Relaxed point defects in Ba5SrFe4O12 (Cmmm)

Each is one defect in a periodic cell, named by the atoms that it adds and removes. Nearby atoms may have rearranged, and its site needn't be the most stable one. Unless it was free, the lattice is the bulk crystal's, which may come from another functional.

One interstitial O atom (Ba10Fe8O25Sr2), relaxed in r2SCAN+U with the lattice free:
45
Lattice="2.8178 -10.621 0 2.8186 10.6212 5.6275 -2.8186 -10.6211 5.6275" pbc="T T T"
O 1.433 -8.866 1.477
O 1.391 -1.766 1.477
Fe 2.826 -8.466 2.805
Ba -0.024 -6.79 2.812
O 2.827 -6.59 2.808
O -0.004 -4.043 2.808
Ba 2.848 -3.843 2.812
Fe -0.003 -2.166 2.805
O 1.431 -12.386 4.141
O 1.392 1.754 4.141
O -1.271 -8.771 4.318
O 1.32 -8.806 4.278
O 4.095 -1.862 4.318
O 1.503 -1.827 4.278
Ba 0.005 -17.407 5.588
O 0.004 -14.704 5.615
Fe 0.004 -12.804 5.62
Fe 0.003 -8.482 5.624
O 0.002 -6.549 5.63
O 2.821 -4.084 5.63
Fe 2.821 -2.15 5.624
Fe 2.82 2.171 5.62
O 2.82 4.072 5.615
Ba 2.819 6.774 5.588
Ba 2.818 -6.784 5.654
Ba 0.006 -3.849 5.654
Ba 0.003 -0.006 5.663
O 1.278 -8.772 6.932
O 1.546 -1.861 6.932
O 1.344 -12.493 7.001
O -1.315 -8.809 6.973
O 4.139 -1.824 6.973
O 1.48 1.861 7.001
Sr 0.116 -10.629 8.437
Fe 2.816 -8.672 8.433
Ba 0.03 -6.777 8.432
O 2.816 -6.693 8.435
O 0.008 -3.939 8.435
Ba 2.793 -3.855 8.432
Fe 0.008 -1.961 8.432
O 0.003 -0.006 8.436
Sr 2.708 -0.004 8.437
O 1.343 -8.762 9.87
O 1.48 -1.871 9.87
Ba 0.003 -0.006 11.207
